Relaxed structures from a DFT study of Zn on Sn's site in free-standing monolayer 1T-SnSe2

They can include metastable forms and reference structures, such as a clean host or a free molecule. Learned potentials proposed many of the starting structures, and made any amorphous part.

A slab (Se72Sn35Zn, charge +1, net moment 1 μB), relaxed in HSE06:
108
Lattice="22.9362 0 0 -11.4681 19.8634 0 0 0 19" pbc="T T F"
Se 20.889 1.086 7.727
Se 11.385 17.546 7.729
Se 13.369 7.719 7.849
Se 17.214 7.705 7.841
Se -3.812 11.042 7.845
Se 15.28 11.056 7.842
Se 9.518 1.096 7.94
Se 13.387 1.092 7.898
Se 17.247 1.088 7.926
Se 11.442 4.404 7.889
Se 15.303 4.401 7.867
Se 19.159 4.379 7.909
Se -1.888 7.7 7.892
Se 5.709 7.695 7.939
Se 9.536 7.707 7.889
Se 0.011 11.032 7.891
Se 3.824 11.026 7.912
Se 7.64 11.047 7.898
Se 11.463 11.053 7.868
Se 1.917 14.349 7.905
Se 5.735 14.349 7.928
Se -5.744 14.379 7.894
Se -1.909 14.357 7.892
Se 9.566 14.392 7.928
Se 13.372 14.404 7.911
Se -0.007 17.661 7.913
Se 3.827 17.655 7.927
Se 0.052 0.029 7.991
Se 7.597 4.386 7.957
Se 1.914 7.681 7.982
Se 7.625 17.643 7.972
Se -3.859 17.68 7.984
Se 5.621 1.041 8.108
Se 0.098 4.34 8.067
Se 3.713 4.347 8.107
Se -7.66 17.777 8.07
Sn 13.378 3.314 9.444
Sn 11.468 6.621 9.433
Sn 15.284 6.621 9.409
Sn 19.096 6.638 9.436
Sn -1.921 9.949 9.433
Sn 9.559 9.928 9.445
Sn 13.376 9.926 9.41
Sn 17.196 9.928 9.398
Sn -3.813 13.225 9.434
Sn 15.297 13.219 9.439
Sn 9.557 3.315 9.49
Sn 17.194 3.312 9.453
Sn 7.649 6.619 9.49
Sn -0.033 6.688 9.541
Sn 5.739 9.946 9.477
Sn 1.909 9.952 9.49
Sn 0.001 13.243 9.453
Sn 3.819 13.239 9.477
Sn 7.636 13.236 9.485
Sn 11.465 13.234 9.455
Sn -5.693 16.49 9.544
Sn -1.894 16.54 9.491
Sn 5.706 16.536 9.522
Sn 1.907 16.551 9.477
Sn 0.015 19.86 9.477
Sn 3.813 19.858 9.484
Sn 5.733 3.31 9.588
Sn -1.918 3.359 9.581
Sn 3.845 6.673 9.569
Sn -9.519 16.522 9.584
Sn 9.501 16.544 9.561
Sn 7.611 19.819 9.559
Sn -3.766 19.856 9.571
Sn 1.879 3.563 9.893
Sn -7.443 19.71 9.895
Zn 0.017 0.009 10.522
Se 11.471 2.207 11.03
Se 15.292 2.212 11.02
Se 9.565 5.522 11.035
Se 13.381 5.529 10.992
Se 17.2 5.525 10.992
Se -3.836 8.837 10.983
Se 7.646 8.83 11.03
Se 11.479 8.824 10.993
Se 15.286 8.825 10.967
Se -5.732 12.122 10.984
Se -1.916 12.135 11.006
Se 5.731 12.137 11.045
Se 9.561 12.137 11.022
Se 13.384 12.133 10.994
Se 1.9 12.153 11.04
Se 0.007 15.432 11.04
Se 1.909 18.759 11.045
Se 7.662 2.193 11.115
Se 19.101 2.199 11.057
Se 5.73 5.539 11.114
Se -1.947 5.578 11.076
Se -0.034 8.88 11.059
Se 3.834 8.875 11.079
Se -7.611 15.388 11.079
Se -3.794 15.394 11.06
Se 3.797 15.435 11.06
Se 7.621 15.408 11.088
Se 11.454 15.443 11.06
Se -1.864 18.746 11.08
Se 9.458 18.704 11.129
Se 5.687 18.76 11.087
Se 3.74 2.16 11.193
Se -0.043 2.317 11.223
Se -9.483 18.667 11.226
Se 1.907 5.716 11.271
Se -5.565 18.657 11.273

A slab (Se72Sn35Zn, charge +1, net moment 1 μB), relaxed in HSE06:
108
Lattice="22.9362 0 0 -11.4681 19.8634 0 0 0 19" pbc="T T F"
Se 19.187 3.827 7.504
Se 17.016 0.983 7.696
Se 20.544 1.904 7.689
Se 15.308 4.41 7.742
Se 9.548 14.261 7.708
Se 7.608 17.66 7.66
Se 13.32 1.076 7.821
Se 11.457 4.408 7.832
Se 9.546 7.712 7.845
Se 13.397 7.732 7.792
Se 7.623 10.996 7.816
Se 11.48 11.036 7.803
Se 15.306 11.063 7.84
Se 5.704 14.314 7.775
Se 3.738 17.612 7.794
Se 9.509 1.105 7.908
Se 7.617 4.407 7.948
Se 5.708 7.701 7.944
Se 17.319 7.704 7.907
Se -3.797 11.027 7.946
Se 3.802 11.009 7.899
Se -1.927 14.342 7.918
Se 1.871 14.31 7.868
Se -5.731 14.383 7.91
Se 13.368 14.445 7.884
Se -0.038 17.647 7.883
Se -3.856 17.672 7.939
Se 11.459 17.76 7.949
Se 5.667 1.124 8.041
Se 1.891 7.705 8.04
Se -0.012 10.996 7.954
Se -7.684 17.719 8.01
Se 3.789 4.41 8.096
Se -1.923 7.655 8.083
Se -0.009 4.421 8.241
Se 1.772 1.124 8.294
Sn 19.013 0.023 9.185
Sn 17.193 3.214 9.226
Sn 9.529 16.463 9.176
Sn 13.38 3.297 9.349
Sn 15.301 6.612 9.324
Sn 7.637 13.224 9.325
Sn 5.707 16.544 9.281
Sn 11.442 0 9.436
Sn 11.484 6.622 9.378
Sn 9.567 9.933 9.375
Sn 13.381 9.938 9.37
Sn -5.763 9.992 9.445
Sn 3.818 13.242 9.411
Sn 11.476 13.248 9.365
Sn -7.661 13.283 9.428
Sn 1.884 16.53 9.418
Sn 3.76 19.812 9.373
Sn 7.636 0.011 9.52
Sn 9.566 3.315 9.462
Sn 7.666 6.627 9.477
Sn 1.931 9.946 9.53
Sn 5.748 9.935 9.45
Sn -3.837 13.273 9.488
Sn -0.008 13.252 9.478
Sn -5.755 16.577 9.518
Sn -1.932 16.564 9.475
Sn 5.758 3.32 9.603
Sn 3.857 6.639 9.598
Sn -1.895 9.982 9.556
Sn -9.576 16.612 9.578
Sn 3.809 0.012 9.67
Sn 0.053 6.651 9.695
Sn -3.816 6.845 9.724
Sn 1.983 3.325 9.777
Sn -1.714 3.264 9.945
Zn 0.427 0.214 10.19
Se 9.704 18.932 10.43
Se 7.664 15.504 10.825
Se 19.032 2.145 10.946
Se 15.338 2.214 10.882
Se 17.246 5.408 10.852
Se 13.433 5.507 10.909
Se 11.494 8.83 10.936
Se 15.299 8.799 10.937
Se 13.365 12.134 10.948
Se 9.555 12.158 10.909
Se 3.853 15.467 10.937
Se 11.355 15.454 10.934
Se 5.795 18.748 10.854
Se 11.52 2.218 10.981
Se 9.619 5.536 11
Se 7.689 8.86 10.996
Se -5.766 12.157 11.019
Se 1.926 12.172 11.037
Se 5.765 12.183 10.959
Se 0.006 15.463 11.024
Se -1.88 18.765 11.043
Se 1.927 18.754 10.982
Se 7.714 2.22 11.094
Se 5.804 5.557 11.125
Se 3.865 8.888 11.091
Se -1.914 12.184 11.075
Se -7.652 15.411 11.059
Se -3.825 15.457 11.058
Se -5.67 18.752 11.123
Se -1.991 5.56 11.223
Se -0.006 8.888 11.156
Se -3.86 8.967 11.177
Se 3.918 2.223 11.266
Se 1.982 5.599 11.255
Se -9.406 18.641 11.305
Se 0.094 2.316 11.496

A slab (Se72Sn35Zn, net moment 2 μB), relaxed in HSE06:
108
Lattice="22.9362 0 0 -11.4681 19.8634 0 0 0 19" pbc="T T F"
Se 5.716 1.099 7.925
Se 9.553 1.098 7.93
Se 13.386 1.098 7.938
Se 17.219 1.099 7.939
Se -0.001 4.419 7.937
Se 3.808 4.402 7.93
Se 7.639 4.41 7.924
Se 11.47 4.41 7.924
Se 15.3 4.409 7.934
Se 19.125 4.402 7.939
Se 1.907 7.725 7.949
Se 5.725 7.723 7.932
Se 9.554 7.726 7.922
Se 13.384 7.725 7.924
Se 17.211 7.722 7.937
Se -3.818 11.035 7.949
Se 7.642 11.044 7.932
Se 11.468 11.042 7.923
Se 15.294 11.041 7.93
Se -5.731 14.347 7.939
Se 5.732 14.35 7.948
Se 9.56 14.365 7.929
Se 13.375 14.363 7.924
Se -7.642 17.654 7.926
Se -3.822 17.654 7.94
Se 0.002 17.653 7.949
Se 7.641 17.655 7.937
Se 1.871 1.081 7.958
Se 21.061 1.083 7.965
Se -1.909 7.724 7.951
Se 0 11.035 7.956
Se 3.819 11.037 7.951
Se -1.909 14.344 7.952
Se 1.911 14.345 7.956
Se 3.825 17.655 7.951
Se 11.467 17.701 7.958
Sn 3.787 0.001 9.49
Sn 7.633 0 9.492
Sn 11.468 0 9.5
Sn 15.304 0 9.506
Sn 19.15 0.001 9.501
Sn -1.894 3.279 9.5
Sn 1.894 3.279 9.496
Sn 5.723 3.304 9.488
Sn 9.553 3.31 9.484
Sn 13.383 3.309 9.492
Sn 17.214 3.304 9.503
Sn -3.816 6.61 9.506
Sn 0 6.607 9.51
Sn 3.816 6.61 9.499
Sn 7.642 6.619 9.484
Sn 11.468 6.621 9.481
Sn 15.294 6.619 9.491
Sn -5.734 9.932 9.5
Sn -1.91 9.928 9.516
Sn 1.911 9.928 9.516
Sn 5.734 9.932 9.5
Sn 9.557 9.935 9.484
Sn 13.378 9.935 9.484
Sn -3.826 13.245 9.509
Sn 0 13.242 9.52
Sn 3.826 13.245 9.516
Sn -7.652 13.253 9.492
Sn 7.652 13.253 9.498
Sn 11.468 13.255 9.487
Sn -9.576 16.583 9.489
Sn -5.746 16.56 9.495
Sn -1.915 16.554 9.51
Sn 1.915 16.554 9.516
Sn 5.746 16.56 9.509
Sn 9.576 16.584 9.496
Zn -11.466 19.86 9.482
Se 0.003 2.156 11.032
Se 7.642 2.209 11.048
Se 5.736 5.514 11.05
Se 9.556 5.518 11.045
Se 13.377 5.519 11.049
Se 7.649 8.826 11.049
Se 11.467 8.828 11.044
Se 9.561 12.139 11.049
Se 13.376 12.14 11.047
Se -9.594 18.782 11.026
Se 9.602 18.784 11.032
Se 3.827 2.207 11.057
Se 11.465 2.211 11.052
Se 15.291 2.21 11.06
Se 19.112 2.208 11.069
Se -1.905 5.496 11.071
Se 1.907 5.496 11.066
Se 17.2 5.516 11.06
Se -3.826 8.821 11.07
Se 0 8.819 11.076
Se 3.826 8.819 11.067
Se 15.286 8.829 11.051
Se -5.744 12.143 11.062
Se -1.916 12.138 11.076
Se 1.914 12.137 11.078
Se 5.744 12.141 11.067
Se 11.47 15.445 11.056
Se -7.66 15.464 11.057
Se -3.833 15.455 11.066
Se -0.002 15.453 11.076
Se 3.831 15.454 11.075
Se 7.662 15.463 11.066
Se -5.754 18.765 11.057
Se -1.92 18.766 11.063
Se 1.916 18.766 11.07
Se 5.755 18.765 11.071

A slab (Se72Sn35Zn), relaxed in HSE06:
108
Lattice="22.9362 0 0 -11.4681 19.8634 0 0 0 19" pbc="T T F"
Se 19.099 3.892 7.577
Se 17.023 0.985 7.839
Se 20.467 1.981 7.768
Se 15.277 4.398 7.829
Se 13.385 7.72 7.846
Se 11.469 11.032 7.842
Se 5.723 14.348 7.838
Se 9.554 14.348 7.797
Se 13.418 14.325 7.841
Se 11.561 17.623 7.788
Se 7.62 17.734 7.757
Se 9.514 1.099 7.931
Se 13.32 1.075 7.901
Se 11.445 4.402 7.89
Se 9.539 7.713 7.894
Se 17.313 7.658 7.937
Se 3.818 11.024 7.935
Se 7.633 11.024 7.872
Se 15.325 11.003 7.855
Se -5.7 14.336 7.883
Se -1.899 14.325 7.927
Se 1.894 14.316 7.911
Se -0.012 17.643 7.922
Se 3.762 17.627 7.882
Se -7.612 17.682 7.893
Se -3.815 17.655 7.918
Se 5.678 1.119 7.993
Se 7.609 4.407 7.967
Se 5.705 7.705 7.98
Se -3.787 10.999 7.953
Se 0.005 10.993 7.973
Se 1.783 1.15 8.127
Se 3.762 4.401 8.101
Se -1.915 7.653 8.097
Se 1.899 7.712 8.055
Se -0.034 4.433 8.246
Sn 17.17 3.231 9.34
Sn 9.614 16.653 9.277
Sn 19.002 0.03 9.379
Sn 13.357 3.294 9.431
Sn 11.465 6.621 9.432
Sn 15.285 6.607 9.388
Sn 9.564 9.946 9.423
Sn 13.373 9.941 9.405
Sn -7.643 13.245 9.416
Sn 7.677 13.28 9.385
Sn 11.47 13.277 9.381
Sn -9.549 16.56 9.412
Sn 5.748 16.564 9.369
Sn 9.539 3.306 9.493
Sn 7.649 6.622 9.509
Sn 5.757 9.947 9.488
Sn -5.749 9.959 9.465
Sn 0.008 13.242 9.5
Sn -3.825 13.254 9.479
Sn 3.843 13.253 9.457
Sn 1.901 16.527 9.475
Sn -5.747 16.558 9.459
Sn -1.923 16.55 9.483
Zn -11.171 19.573 9.517
Sn 3.75 19.816 9.481
Sn -3.856 19.857 9.504
Sn -0.041 19.855 9.482
Sn 5.722 3.301 9.585
Sn 3.84 6.617 9.619
Sn 1.944 9.941 9.552
Sn -1.885 9.959 9.563
Sn -7.703 19.847 9.55
Sn 0.062 6.632 9.705
Sn -3.814 6.798 9.731
Sn 1.917 3.254 9.761
Sn -1.687 3.231 10.016
Se 9.628 18.992 10.677
Se 17.211 5.445 10.935
Se 7.702 15.536 10.887
Se 11.438 15.471 10.936
Se 11.478 2.209 11.033
Se 15.297 2.224 10.985
Se 9.592 5.526 11.039
Se 13.402 5.514 10.976
Se 11.487 8.83 10.979
Se 15.295 8.804 10.973
Se 7.683 8.855 11.035
Se -5.75 12.138 11.018
Se 13.373 12.133 10.961
Se 5.783 12.193 10.999
Se 9.575 12.164 10.958
Se -7.645 15.405 10.986
Se -3.829 15.444 11.037
Se 3.857 15.462 10.998
Se 5.739 18.744 10.985
Se 7.676 2.198 11.089
Se 19.002 2.207 11.053
Se 5.787 5.53 11.136
Se 3.868 8.881 11.112
Se -1.911 12.167 11.079
Se 1.932 12.164 11.064
Se 0.001 15.45 11.051
Se -9.484 18.629 11.098
Se -5.715 18.732 11.059
Se 1.888 18.747 11.05
Se -1.914 18.751 11.054
Se 3.895 2.162 11.205
Se -1.998 5.55 11.239
Se -3.853 8.939 11.18
Se 0 8.873 11.167
Se 1.977 5.567 11.256
Se 0.126 2.207 11.423

A slab (Se72Sn35Zn, charge -1, net moment 1 μB), relaxed in HSE06:
108
Lattice="22.9362 0 0 -11.4681 19.8634 0 0 0 19" pbc="T T F"
Se 21.248 1.441 7.746
Se 9.529 1.075 7.792
Se 13.433 1.109 7.775
Se 17.338 1.133 7.827
Se 3.669 4.305 7.826
Se 7.573 4.357 7.775
Se 11.455 4.401 7.782
Se 15.298 4.416 7.815
Se 5.666 7.668 7.788
Se 9.536 7.7 7.791
Se 13.365 7.713 7.822
Se 1.867 7.77 7.844
Se 3.814 11.042 7.804
Se 7.63 10.992 7.803
Se 11.46 11.008 7.832
Se -0.004 11.061 7.848
Se 9.543 14.289 7.83
Se -1.904 14.36 7.84
Se 1.915 14.355 7.804
Se 5.761 14.357 7.788
Se 11.521 17.413 7.793
Se 0 17.647 7.802
Se 3.874 17.674 7.784
Se 7.707 17.704 7.814
Se 5.622 0.994 7.946
Se 19.141 4.467 7.914
Se -0.129 4.612 7.897
Se 17.209 7.741 7.865
Se -1.944 7.791 7.898
Se 15.297 11.017 7.856
Se -3.849 11.057 7.856
Se 13.426 14.313 7.882
Se -5.746 14.358 7.858
Se -3.84 17.647 7.888
Se 0.596 0.981 8.028
Se -7.664 17.741 7.984
Sn 11.507 -0.001 9.343
Sn 15.35 0.008 9.341
Sn 5.651 3.277 9.341
Sn 9.527 3.297 9.339
Sn 13.378 3.311 9.342
Sn 7.605 6.585 9.333
Sn 5.795 16.561 9.342
Sn 1.655 3.336 9.417
Sn 17.212 3.336 9.404
Sn 3.763 6.601 9.353
Sn 11.444 6.602 9.353
Sn 15.274 6.622 9.402
Sn 5.721 9.914 9.359
Sn 9.537 9.906 9.371
Sn 13.359 9.917 9.406
Sn 17.178 9.944 9.428
Sn -1.93 9.981 9.436
Sn 1.921 9.967 9.396
Sn -3.824 13.247 9.411
Sn 7.664 13.229 9.369
Sn 11.46 13.226 9.409
Sn 15.266 13.221 9.434
Sn 0.018 13.264 9.389
Sn 3.851 13.263 9.357
Sn -1.886 16.551 9.404
Sn 1.952 16.568 9.354
Sn 9.644 16.572 9.361
Sn -3.777 19.853 9.418
Sn -3.852 6.677 9.464
Sn -0.03 6.722 9.489
Sn -5.723 16.489 9.468
Sn 13.304 16.546 9.454
Sn 7.724 19.845 9.468
Sn -1.931 3.427 9.588
Sn -7.469 19.667 9.802
Zn 0.121 0.139 10.343
Se 3.659 2.168 10.894
Se 7.596 2.201 10.928
Se 11.465 2.205 10.897
Se 15.279 2.197 10.913
Se 5.673 5.465 10.899
Se 9.523 5.492 10.903
Se 13.338 5.491 10.928
Se 3.82 8.822 10.931
Se 7.618 8.782 10.915
Se 11.429 8.781 10.938
Se 5.751 12.142 10.92
Se 1.935 12.172 10.944
Se 0.036 15.468 10.945
Se 3.868 15.477 10.912
Se 7.677 15.467 10.905
Se 1.962 18.779 10.905
Se 5.754 18.766 10.93
Se 19.093 2.224 11.008
Se 1.924 5.543 10.974
Se 17.171 5.535 10.993
Se 15.268 8.824 10.978
Se -3.86 8.885 11.012
Se 0.015 8.914 11.015
Se 9.535 12.086 10.952
Se 13.358 12.102 10.99
Se -5.751 12.152 10.985
Se -1.892 12.18 10.98
Se -7.662 15.436 10.996
Se -3.775 15.435 10.998
Se 11.447 15.39 11.024
Se -1.854 18.766 10.95
Se 9.585 18.762 10.98
Se -1.97 5.643 11.079
Se -9.473 18.66 11.169
Se -5.538 18.674 11.16
Se -0.091 2.458 11.254

A slab (Se72Sn35Zn), relaxed in HSE06:
108
Lattice="22.9362 0 0 -11.4681 19.8634 0 0 0 19" pbc="T T F"
Se 20.894 1.106 7.732
Se 11.404 17.54 7.733
Se 17.216 7.699 7.844
Se -3.802 11.047 7.843
Se 15.275 11.06 7.845
Se 9.52 1.095 7.94
Se 13.392 1.087 7.899
Se 17.247 1.09 7.93
Se 11.434 4.409 7.893
Se 15.308 4.405 7.872
Se 19.137 4.404 7.909
Se -1.892 7.704 7.893
Se 5.708 7.697 7.94
Se 9.535 7.698 7.893
Se 13.368 7.718 7.854
Se 0.007 11.04 7.889
Se 3.833 11.033 7.911
Se 7.636 11.054 7.899
Se 11.469 11.055 7.872
Se -1.903 14.349 7.889
Se 5.741 14.35 7.931
Se -5.743 14.373 7.892
Se 1.92 14.351 7.905
Se 9.566 14.392 7.93
Se 13.382 14.373 7.909
Se 0.004 17.666 7.91
Se 3.83 17.661 7.93
Se 0.046 0.026 7.989
Se 7.605 4.391 7.957
Se 1.916 7.678 7.981
Se -3.86 17.684 7.98
Se 7.639 17.653 7.972
Se 5.625 1.019 8.101
Se 0.115 4.354 8.064
Se 3.694 4.362 8.101
Se -7.64 17.784 8.064
Sn 13.377 3.316 9.449
Sn 11.466 6.62 9.438
Sn 15.284 6.622 9.417
Sn 19.093 6.639 9.441
Sn -1.922 9.948 9.432
Sn 9.56 9.927 9.449
Sn 13.377 9.926 9.417
Sn 17.195 9.928 9.4
Sn -3.814 13.225 9.431
Sn 15.296 13.216 9.441
Sn 11.483 -0.001 9.476
Sn 15.286 0 9.487
Sn 9.551 3.314 9.492
Sn 17.198 3.318 9.459
Sn 7.645 6.614 9.493
Sn -0.035 6.683 9.538
Sn 5.74 9.945 9.477
Sn 1.909 9.95 9.487
Sn 0.002 13.243 9.451
Sn 3.822 13.241 9.477
Sn 7.643 13.238 9.487
Sn 11.472 13.235 9.459
Sn -5.698 16.492 9.537
Sn -1.896 16.542 9.487
Sn 5.714 16.541 9.525
Sn 1.91 16.553 9.476
Sn 5.721 3.303 9.587
Sn -1.917 3.36 9.584
Sn 3.843 6.668 9.567
Sn -9.517 16.523 9.585
Sn 9.512 16.547 9.562
Sn 7.618 19.828 9.562
Sn -3.772 19.857 9.567
Sn 1.877 3.553 9.896
Sn -7.452 19.713 9.895
Zn 0.025 0.015 10.517
Se 11.464 2.204 11.031
Se 15.296 2.21 11.024
Se 9.564 5.522 11.038
Se 13.377 5.539 10.998
Se 17.197 5.53 11.001
Se -3.831 8.835 10.986
Se 7.64 8.827 11.032
Se 11.485 8.816 10.998
Se 15.277 8.821 10.975
Se -5.733 12.128 10.985
Se -1.914 12.137 11.004
Se 5.735 12.138 11.044
Se 9.561 12.142 11.024
Se 13.388 12.129 11.001
Se 1.9 12.159 11.037
Se 0.012 15.43 11.037
Se 1.911 18.761 11.044
Se 7.674 2.183 11.116
Se 19.084 2.198 11.067
Se -1.954 5.59 11.08
Se 5.727 5.554 11.116
Se -0.043 8.876 11.058
Se 3.838 8.871 11.077
Se -7.604 15.376 11.08
Se -3.802 15.389 11.057
Se 3.795 15.434 11.06
Se 7.629 15.406 11.089
Se 11.444 15.429 11.067
Se 9.467 18.708 11.126
Se -1.867 18.752 11.076
Se 5.689 18.768 11.088
Se 3.731 2.155 11.212
Se -0.036 2.31 11.24
Se -9.486 18.676 11.24
Se 1.906 5.713 11.268
Se -5.567 18.657 11.267

A slab (Se72Sn35Zn, charge +2), relaxed in rev-vdW-DF2:
108
Lattice="23.0873 0 0 -11.5437 19.9942 0 0 0 19" pbc="T T F"
Se 21.017 1.086 7.704
Se 11.445 17.664 7.695
Se 11.529 4.43 7.833
Se 15.405 4.426 7.823
Se 9.6 7.767 7.832
Se 13.463 7.77 7.796
Se 17.33 7.753 7.799
Se -3.84 11.109 7.804
Se 11.534 11.125 7.814
Se 15.382 11.127 7.791
Se -5.784 14.481 7.844
Se -1.923 14.455 7.849
Se 9.582 1.106 7.882
Se 13.48 1.101 7.853
Se 17.372 1.099 7.895
Se 7.648 4.417 7.898
Se 19.297 4.38 7.877
Se -1.893 7.741 7.86
Se 1.923 7.731 7.947
Se 5.745 7.744 7.89
Se 0.015 11.097 7.857
Se 3.84 11.096 7.876
Se 7.69 11.121 7.851
Se 1.931 14.443 7.87
Se 5.769 14.449 7.895
Se 9.634 14.496 7.886
Se 13.441 14.52 7.86
Se -3.884 17.795 7.931
Se -0.011 17.773 7.87
Se 3.855 17.768 7.896
Se 0.072 0.045 8.003
Se 0.081 4.348 8.041
Se 7.662 17.756 7.955
Se -7.737 17.89 8.022
Se 5.646 1.076 8.057
Se 3.75 4.353 8.068
Sn 13.466 3.335 9.434
Sn 11.546 6.667 9.416
Sn 15.385 6.664 9.4
Sn 19.228 6.68 9.441
Sn -1.931 10.014 9.437
Sn 9.621 9.995 9.43
Sn 13.464 9.991 9.394
Sn 17.312 9.995 9.389
Sn -3.836 13.315 9.427
Sn 11.535 13.316 9.444
Sn 15.399 13.311 9.425
Sn 9.63 3.34 9.468
Sn 17.299 3.331 9.458
Sn 7.707 6.67 9.471
Sn 1.924 10.02 9.497
Sn 5.777 10.014 9.471
Sn 0.002 13.331 9.456
Sn 3.843 13.326 9.483
Sn 7.681 13.324 9.485
Sn -5.727 16.605 9.533
Sn 5.739 16.643 9.537
Sn -1.904 16.651 9.485
Sn 1.919 16.659 9.481
Sn 0.017 19.991 9.467
Sn 3.836 19.984 9.49
Sn 5.793 3.345 9.576
Sn -1.939 3.372 9.589
Sn -0.027 6.731 9.553
Sn 3.873 6.721 9.565
Sn -9.593 16.63 9.571
Sn 9.562 16.652 9.571
Sn 7.658 19.949 9.578
Sn -3.787 19.987 9.552
Sn 1.899 3.578 9.885
Sn -7.496 19.85 9.869
Zn 0.008 0.003 10.546
Se 13.471 5.561 11.019
Se 17.312 5.561 11.028
Se -3.863 8.9 11.02
Se 11.552 8.888 11.015
Se 15.394 8.891 10.992
Se -5.77 12.203 11.011
Se -1.933 12.217 11.043
Se 13.473 12.216 11.015
Se 7.713 2.217 11.134
Se 11.548 2.223 11.055
Se 15.383 2.229 11.059
Se 19.231 2.223 11.108
Se -1.953 5.602 11.119
Se 5.78 5.568 11.14
Se 9.63 5.559 11.054
Se -0.026 8.941 11.103
Se 3.864 8.935 11.116
Se 7.703 8.891 11.056
Se 1.914 12.231 11.084
Se 5.77 12.214 11.084
Se 9.625 12.21 11.051
Se -7.668 15.502 11.1
Se -3.817 15.504 11.088
Se 0.002 15.539 11.079
Se 3.822 15.537 11.107
Se 7.675 15.509 11.134
Se 11.544 15.543 11.094
Se -1.877 18.872 11.106
Se 1.916 18.883 11.084
Se 5.724 18.884 11.139
Se 3.785 2.181 11.213
Se -0.047 2.327 11.248
Se -9.548 18.786 11.236
Se 9.529 18.828 11.184
Se 1.927 5.741 11.305
Se -5.608 18.79 11.287

A slab (Se72Sn35Zn, charge +1, net moment 1 μB), relaxed in r2SCAN+rVV10:
108
Lattice="22.8928 0 0 -11.4464 19.8258 0 0 0 19" pbc="T T F"
Se 20.848 1.128 7.738
Se 11.401 17.491 7.74
Se 17.179 7.694 7.846
Se -3.808 11.019 7.848
Se 15.252 11.031 7.846
Se 9.502 1.094 7.927
Se 13.363 1.093 7.896
Se 17.216 1.087 7.927
Se 7.586 4.38 7.94
Se 11.426 4.397 7.885
Se 15.272 4.392 7.87
Se 19.116 4.371 7.905
Se -1.888 7.688 7.887
Se 5.699 7.682 7.928
Se 9.52 7.697 7.885
Se 13.346 7.705 7.852
Se 0.011 11.011 7.89
Se 3.816 11.008 7.91
Se 7.628 11.027 7.896
Se 11.44 11.03 7.871
Se -5.733 14.347 7.887
Se -1.905 14.33 7.89
Se 1.915 14.323 7.906
Se 5.727 14.329 7.928
Se 9.549 14.366 7.928
Se 13.343 14.37 7.906
Se -0.005 17.626 7.909
Se 3.826 17.621 7.927
Se 0.071 0.041 7.993
Se 0.083 4.333 8.04
Se 1.909 7.675 7.966
Se -3.845 17.642 7.966
Se 7.623 17.618 7.972
Se -7.653 17.732 8.04
Se 5.613 1.052 8.072
Se 3.718 4.335 8.072
Sn 11.447 6.609 9.447
Sn 15.256 6.609 9.429
Sn -1.917 9.928 9.448
Sn 13.351 9.908 9.429
Sn 17.163 9.909 9.417
Sn -3.807 13.202 9.448
Sn 9.54 3.309 9.492
Sn 13.353 3.308 9.458
Sn 17.161 3.307 9.472
Sn 7.635 6.607 9.493
Sn 19.062 6.623 9.452
Sn -0.032 6.667 9.539
Sn 1.906 9.932 9.499
Sn 5.728 9.927 9.486
Sn 9.541 9.91 9.458
Sn 0.002 13.218 9.469
Sn 3.814 13.217 9.492
Sn 7.625 13.214 9.5
Sn 11.444 13.209 9.473
Sn 15.266 13.197 9.452
Sn -5.689 16.465 9.539
Sn -1.892 16.511 9.498
Sn 1.906 16.521 9.491
Sn 5.702 16.509 9.534
Sn 0.015 19.823 9.485
Sn 3.81 19.822 9.499
Sn -1.917 3.338 9.579
Sn 5.724 3.305 9.576
Sn 3.833 6.655 9.563
Sn -9.514 16.496 9.58
Sn 9.495 16.517 9.575
Sn -3.766 19.818 9.562
Sn 7.605 19.79 9.574
Sn 1.874 3.53 9.855
Sn -7.453 19.685 9.855
Zn 0.021 0.011 10.498
Se 13.355 5.516 11.023
Se 17.167 5.515 11.026
Se -3.827 8.82 11.014
Se 11.454 8.808 11.023
Se 15.26 8.81 11.002
Se -5.722 12.101 11.014
Se -1.913 12.113 11.034
Se 13.36 12.11 11.026
Se 7.641 2.192 11.122
Se 11.448 2.203 11.053
Se 15.26 2.21 11.051
Se 19.065 2.199 11.091
Se 5.719 5.522 11.122
Se 9.544 5.51 11.056
Se -1.938 5.554 11.093
Se 7.632 8.812 11.053
Se -0.029 8.856 11.078
Se 3.826 8.852 11.096
Se 1.899 12.127 11.066
Se 5.723 12.114 11.071
Se 9.543 12.11 11.051
Se -7.605 15.37 11.094
Se -3.791 15.373 11.078
Se 0.005 15.407 11.066
Se 3.795 15.409 11.087
Se 7.61 15.388 11.114
Se 11.436 15.411 11.092
Se -1.867 18.713 11.096
Se 1.906 18.725 11.07
Se 5.685 18.723 11.113
Se 9.466 18.683 11.145
Se 3.745 2.162 11.19
Se -0.039 2.296 11.221
Se -9.476 18.643 11.224
Se 1.904 5.678 11.262
Se -5.577 18.636 11.262
